Relaxed crystal structures

MnCo3Ge2 (P-3m1), no spin, relaxed in r2SCAN:
{"group": "P-3m1", "cell": {"a": 3.961, "c": 4.937}, "sites": [["Mn", "1a", 0, 0, 0], ["Co", "1b", 0, 0, 0.5], ["Co", "2d", "1/3", "2/3", 0.3067], ["Ge", "2d", "1/3", "2/3", 0.7928]]}
